Relaxed structures: P-4m2 AlInP2(100) [zincblende (110)] on C2/c Nb2O5(100)

5 cells of AlInP2(100) on 4 of Nb2O5(100), with [001] along [001]; the film is strained by −2.5% and −2.6% in the plane and +1.9% along its normal. The learned potential PET-MAD placed the film on the substrate, for up to three pairs of terminations. DFT then relaxed up to 6 Å on each side of the interface, with the rest of the substrate held and the rest of the film rigid, and the same atoms of each slab alone.

The strained slab of P-4m2 AlInP2(100) [zincblende (110)] alone (25 Al, 25 In and 50 P atoms), relaxed in r2SCAN+rVV10:
100
Lattice="0 5.5447 0 -19.4721 0 0 0 0 32" pbc="T T F"
P -16.088 4.541 6.607
P -12.193 4.54 6.607
P -8.3 4.54 6.608
P -4.407 4.54 6.608
P -0.511 4.541 6.607
Al -18.037 3.501 7.317
Al -14.142 3.501 7.316
Al -10.248 3.5 7.315
Al -6.355 3.5 7.315
Al -2.46 3.501 7.317
In -16.084 0.321 8.796
In -12.19 0.321 8.796
In -8.296 0.321 8.796
In -4.401 0.321 8.796
In -0.506 0.321 8.796
P -18.032 1.881 8.989
P -14.137 1.881 8.988
P -10.243 1.881 8.988
P -6.349 1.881 8.988
P -2.455 1.881 8.988
P -16.087 4.447 10.927
P -12.193 4.447 10.927
P -8.299 4.447 10.927
P -4.404 4.447 10.927
P -0.51 4.447 10.927
Al -18.035 3.139 10.995
Al -14.141 3.139 10.994
Al -10.246 3.139 10.994
Al -6.352 3.139 10.994
Al -2.458 3.139 10.994
In -16.09 0.341 12.998
In -12.196 0.341 12.998
In -8.301 0.341 12.998
In -4.407 0.341 12.998
In -0.512 0.341 12.998
P -18.037 1.902 12.998
P -14.143 1.902 12.998
P -10.248 1.902 12.998
P -6.354 1.902 12.998
P -2.459 1.902 12.998
Al -18.038 3.117 15.036
Al -14.143 3.117 15.036
Al -10.249 3.117 15.036
Al -6.354 3.117 15.036
Al -2.46 3.117 15.036
P -16.09 4.418 15.036
P -12.196 4.418 15.036
P -8.302 4.418 15.036
P -4.407 4.418 15.036
P -0.513 4.418 15.036
In -16.09 0.341 17.075
In -12.196 0.341 17.075
In -8.301 0.341 17.075
In -4.407 0.341 17.075
In -0.512 0.341 17.075
P -18.037 1.902 17.074
P -14.143 1.902 17.074
P -10.248 1.902 17.074
P -6.354 1.902 17.074
P -2.459 1.902 17.074
Al -18.038 3.117 19.113
Al -14.143 3.117 19.113
Al -10.249 3.117 19.113
Al -6.354 3.117 19.113
Al -2.46 3.117 19.113
P -16.09 4.418 19.113
P -12.196 4.418 19.113
P -8.302 4.418 19.113
P -4.407 4.418 19.113
P -0.513 4.418 19.113
In -16.089 0.362 21.116
In -12.195 0.362 21.116
In -8.3 0.362 21.116
In -4.406 0.362 21.116
In -0.511 0.362 21.116
P -18.037 1.933 21.167
P -14.143 1.933 21.167
P -10.248 1.933 21.167
P -6.354 1.933 21.167
P -2.459 1.933 21.167
Al -18.038 3.134 23.249
Al -14.144 3.134 23.249
Al -10.249 3.134 23.249
Al -6.355 3.134 23.249
Al -2.461 3.134 23.249
P -16.091 4.436 23.174
P -12.197 4.436 23.174
P -8.302 4.436 23.174
P -4.408 4.436 23.174
P -0.513 4.436 23.174
In -16.096 0.761 24.797
In -12.201 0.761 24.797
In -8.307 0.761 24.797
In -4.412 0.761 24.797
In -0.518 0.761 24.797
P -18.042 2.124 25.393
P -14.148 2.124 25.393
P -10.254 2.124 25.393
P -6.359 2.124 25.393
P -2.465 2.124 25.393

The interface (25 Al, 25 In, 48 Nb, 120 O and 50 P atoms), relaxed in r2SCAN+rVV10:
268
Lattice="0 5.5447 0 -19.4721 0 0 0 0 51.2" pbc="T T F"
O -14.744 2.349 6.548
O -9.876 2.349 6.548
O -5.008 2.349 6.548
O -0.14 2.349 6.548
O -19.331 5.122 6.551
O -14.463 5.122 6.551
O -9.595 5.122 6.551
O -4.726 5.122 6.551
Nb -15.691 0.767 7.349
Nb -10.822 0.767 7.349
Nb -5.954 0.767 7.349
Nb -1.086 0.767 7.349
O -17.141 2.125 7.333
O -12.273 2.125 7.333
O -7.405 2.125 7.333
O -2.537 2.125 7.333
Nb -18.395 3.539 7.348
Nb -13.527 3.539 7.348
Nb -8.659 3.539 7.348
Nb -3.791 3.539 7.348
O -16.935 4.896 7.33
O -12.067 4.896 7.33
O -7.199 4.896 7.33
O -2.331 4.896 7.33
O -15.119 0.87 9.14
O -10.251 0.87 9.14
O -5.383 0.87 9.14
O -0.515 0.87 9.14
O -18.959 3.641 9.14
O -14.091 3.641 9.14
O -9.223 3.641 9.14
O -4.355 3.641 9.14
O -17.32 0.005 10.476
O -12.452 0.005 10.476
O -7.583 0.005 10.476
O -2.716 0.005 10.476
O -16.758 2.777 10.476
O -11.89 2.777 10.476
O -7.022 2.777 10.476
O -2.154 2.777 10.476
Nb -15.787 1.32 10.877
Nb -10.919 1.32 10.877
Nb -6.051 1.32 10.877
Nb -1.183 1.32 10.877
Nb -18.288 4.093 10.878
Nb -13.42 4.093 10.878
Nb -8.552 4.093 10.878
Nb -3.684 4.093 10.878
O -19.12 2.2 11.683
O -14.252 2.2 11.683
O -9.384 2.2 11.683
O -4.516 2.2 11.683
O -14.956 4.972 11.683
O -10.088 4.972 11.683
O -5.22 4.972 11.683
O -0.352 4.972 11.683
O -16.686 1.142 12.775
O -11.818 1.142 12.775
O -6.95 1.142 12.775
O -2.082 1.142 12.775
O -17.39 3.915 12.775
O -12.522 3.915 12.775
O -7.654 3.915 12.775
O -2.786 3.915 12.775
Nb -18.213 2.033 13.59
Nb -13.345 2.033 13.59
Nb -8.477 2.033 13.59
Nb -3.609 2.033 13.59
Nb -15.863 4.805 13.59
Nb -10.995 4.805 13.59
Nb -6.127 4.805 13.59
Nb -1.259 4.805 13.59
O -19.196 0.571 13.972
O -14.328 0.571 13.972
O -9.46 0.571 13.972
O -4.592 0.571 13.972
O -14.88 3.344 13.972
O -10.012 3.344 13.972
O -5.144 3.344 13.972
O -0.276 3.344 13.972
O -17.524 2.5 15.312
O -12.656 2.5 15.312
O -7.788 2.5 15.312
O -2.92 2.5 15.312
O -16.552 5.272 15.312
O -11.684 5.272 15.312
O -6.816 5.272 15.312
O -1.948 5.272 15.312
O -14.88 1.657 16.651
O -10.012 1.657 16.651
O -5.144 1.657 16.651
O -0.276 1.657 16.651
O -19.196 4.429 16.651
O -14.328 4.429 16.651
O -9.46 4.429 16.651
O -4.592 4.429 16.651
Nb -15.863 0.195 17.034
Nb -10.995 0.195 17.034
Nb -6.127 0.195 17.034
Nb -1.259 0.195 17.034
Nb -18.213 2.967 17.034
Nb -13.345 2.967 17.034
Nb -8.477 2.967 17.034
Nb -3.609 2.967 17.034
O -17.39 1.086 17.849
O -12.522 1.086 17.849
O -7.654 1.086 17.849
O -2.786 1.086 17.849
O -16.686 3.858 17.849
O -11.818 3.858 17.849
O -6.95 3.858 17.849
O -2.082 3.858 17.849
O -14.954 0.02 18.938
O -0.36 0.032 18.926
O -19.134 2.817 18.926
O -14.257 2.798 18.938
O -4.518 2.816 18.94
O -5.225 0.006 18.962
O -10.087 0.052 18.992
O -9.406 2.813 18.959
Nb -18.283 0.92 19.68
Nb -13.406 0.927 19.705
Nb -3.685 0.935 19.667
Nb -15.788 3.688 19.739
Nb -8.556 0.965 19.81
Nb -10.911 3.717 19.763
Nb -6.065 3.726 19.803
Nb -1.177 3.713 19.775
O -16.792 2.237 20.149
O -7.07 2.244 20.118
O -17.322 5.01 20.136
O -11.906 2.25 20.163
O -2.165 2.26 20.181
O -12.435 5.016 20.173
O -7.57 5.021 20.158
O -2.708 5.029 20.169
O -14.184 1.328 21.442
O -19.115 1.433 21.367
O -4.458 1.462 21.359
O -15.121 4.06 21.488
O -0.441 4.179 21.504
O -10.237 4.105 21.594
O -9.035 1.311 21.744
O -5.594 3.956 21.678
O -16.868 0.302 22.828
O -12.475 3.102 22.942
Nb -3.607 1.68 22.984
O -2.538 3.264 22.995
O -2.088 0.528 23.06
Nb -18.43 1.546 23.071
O -11.888 0.37 23.239
Nb -13.581 1.394 23.18
O -17.134 2.943 23.152
Nb -15.872 4.367 23.198
Nb -11.068 4.175 23.252
Nb -1.077 4.473 23.271
Nb -5.832 4.317 23.52
O -7.387 5.426 23.477
O -4.558 0.032 23.628
Nb -8.691 1.341 23.561
O -14.414 5.383 23.887
O -19.101 0.014 23.977
O -7.402 2.599 24.05
O -0.093 2.739 24.069
O -14.721 2.54 24.156
O -10.17 2.636 24.239
O -4.693 2.648 24.261
O -9.7 5.405 24.745
P -16.931 4.526 25.947
P -1.636 4.575 26.031
P -12.935 4.569 26.082
In -7.304 3.099 26.24
In -19.035 3.201 26.184
P -9.267 4.649 26.168
P -5.526 4.749 26.235
In -14.922 3.08 26.265
In -3.648 3.167 26.262
In -11.101 2.974 26.37
Al -17.006 0.11 28.01
P -18.983 1.433 28.007
Al -1.509 0.179 28.064
P -15.028 1.376 28.092
P -3.469 1.484 28.121
Al -13.097 0.028 28.157
Al -9.257 0.27 28.233
P -7.358 1.571 28.199
Al -5.436 0.24 28.269
P -11.223 1.431 28.261
In -18.984 2.897 30.104
In -15.135 2.884 30.13
P -17.05 4.506 30.136
P -1.442 4.528 30.149
In -11.228 2.978 30.232
In -7.304 3.004 30.249
In -3.375 2.951 30.171
P -13.193 4.474 30.236
P -9.265 4.515 30.194
P -5.343 4.511 30.235
Al -17.048 0.179 32.224
Al -13.154 0.179 32.224
Al -9.259 0.179 32.224
Al -5.365 0.179 32.224
Al -1.47 0.179 32.224
P -18.995 1.48 32.224
P -15.101 1.48 32.224
P -11.207 1.48 32.224
P -7.312 1.48 32.224
P -3.418 1.48 32.224
In -18.995 2.948 34.263
In -15.101 2.948 34.263
In -11.206 2.948 34.263
In -7.312 2.948 34.263
In -3.417 2.948 34.263
P -17.048 4.509 34.262
P -13.153 4.509 34.262
P -9.259 4.509 34.262
P -5.364 4.509 34.262
P -1.47 4.509 34.262
Al -17.048 0.179 36.301
Al -13.154 0.179 36.301
Al -9.259 0.179 36.301
Al -5.365 0.179 36.301
Al -1.47 0.179 36.301
P -18.995 1.48 36.301
P -15.101 1.48 36.301
P -11.207 1.48 36.301
P -7.312 1.48 36.301
P -3.418 1.48 36.301
In -18.995 2.948 38.339
In -15.101 2.948 38.339
In -11.206 2.948 38.339
In -7.312 2.948 38.339
In -3.417 2.948 38.339
P -17.048 4.509 38.339
P -13.153 4.509 38.339
P -9.259 4.509 38.339
P -5.364 4.509 38.339
P -1.47 4.509 38.339
Al -17.048 0.199 40.344
Al -13.153 0.199 40.344
Al -9.259 0.199 40.344
Al -5.364 0.199 40.344
Al -1.47 0.199 40.344
P -18.995 1.507 40.409
P -15.101 1.507 40.409
P -11.206 1.507 40.409
P -7.312 1.507 40.409
P -3.417 1.507 40.409
P -17.049 4.484 42.35
P -13.154 4.484 42.35
P -9.26 4.484 42.35
P -5.365 4.484 42.35
P -1.471 4.484 42.35
In -18.995 2.92 42.543
In -15.1 2.92 42.543
In -11.206 2.92 42.543
In -7.311 2.92 42.543
In -3.417 2.92 42.543
Al -17.049 0.556 44.026
Al -13.155 0.556 44.026
Al -9.261 0.556 44.026
Al -5.366 0.556 44.026
Al -1.472 0.556 44.026
P -18.997 1.596 44.733
P -15.103 1.596 44.733
P -11.208 1.596 44.733
P -7.314 1.596 44.733
P -3.42 1.596 44.733

The strained slab of P-4m2 AlInP2(100) [zincblende (110)] alone (25 Al, 25 In and 50 P atoms), relaxed in r2SCAN+rVV10:
100
Lattice="0 5.5447 0 -19.4721 0 0 0 0 32" pbc="T T F"
P -17.041 4.661 6.597
P -13.146 4.662 6.597
P -9.252 4.662 6.597
P -5.357 4.661 6.597
P -1.463 4.661 6.597
In -18.988 3.281 7.17
In -15.093 3.281 7.17
In -11.199 3.281 7.17
In -7.305 3.281 7.17
In -3.41 3.281 7.17
Al -17.04 0.11 8.744
Al -13.145 0.11 8.744
Al -9.251 0.111 8.744
Al -5.356 0.11 8.744
Al -1.462 0.11 8.744
P -18.987 1.422 8.814
P -15.092 1.422 8.814
P -11.198 1.423 8.814
P -7.303 1.423 8.814
P -3.409 1.422 8.813
P -17.04 4.469 10.832
P -13.145 4.47 10.832
P -9.251 4.47 10.832
P -5.356 4.469 10.832
P -1.462 4.469 10.832
In -18.987 2.897 10.869
In -15.092 2.898 10.869
In -11.198 2.898 10.869
In -7.304 2.898 10.869
In -3.409 2.897 10.869
Al -17.04 0.11 12.887
Al -13.146 0.11 12.887
Al -9.251 0.11 12.887
Al -5.357 0.11 12.887
Al -1.462 0.11 12.887
P -18.987 1.411 12.886
P -15.093 1.411 12.886
P -11.199 1.411 12.886
P -7.304 1.411 12.886
P -3.41 1.411 12.886
In -18.987 2.879 14.925
In -15.092 2.879 14.925
In -11.198 2.879 14.925
In -7.304 2.879 14.925
In -3.409 2.879 14.925
P -17.04 4.44 14.925
P -13.145 4.44 14.925
P -9.251 4.44 14.925
P -5.356 4.44 14.925
P -1.462 4.44 14.925
Al -17.04 0.11 16.964
Al -13.146 0.11 16.964
Al -9.251 0.11 16.964
Al -5.357 0.11 16.964
Al -1.462 0.11 16.964
P -18.987 1.411 16.963
P -15.093 1.411 16.963
P -11.199 1.411 16.963
P -7.304 1.411 16.963
P -3.41 1.411 16.963
In -18.987 2.879 19.002
In -15.092 2.879 19.002
In -11.198 2.879 19.002
In -7.304 2.879 19.002
In -3.409 2.879 19.002
P -17.04 4.44 19.002
P -13.145 4.44 19.002
P -9.251 4.44 19.002
P -5.356 4.44 19.002
P -1.462 4.44 19.002
Al -17.04 0.13 21.007
Al -13.145 0.13 21.007
Al -9.251 0.13 21.007
Al -5.356 0.13 21.007
Al -1.462 0.13 21.007
P -18.987 1.438 21.072
P -15.093 1.438 21.072
P -11.198 1.438 21.072
P -7.304 1.438 21.072
P -3.409 1.438 21.072
P -17.041 4.415 23.013
P -13.146 4.415 23.013
P -9.252 4.415 23.013
P -5.357 4.415 23.013
P -1.463 4.415 23.013
In -18.987 2.851 23.205
In -15.092 2.851 23.205
In -11.198 2.851 23.205
In -7.303 2.851 23.205
In -3.409 2.851 23.205
Al -17.041 0.487 24.689
Al -13.147 0.487 24.689
Al -9.253 0.487 24.689
Al -5.358 0.487 24.689
Al -1.464 0.487 24.689
P -18.989 1.527 25.395
P -15.095 1.527 25.395
P -11.2 1.527 25.395
P -7.306 1.527 25.395
P -3.412 1.527 25.395
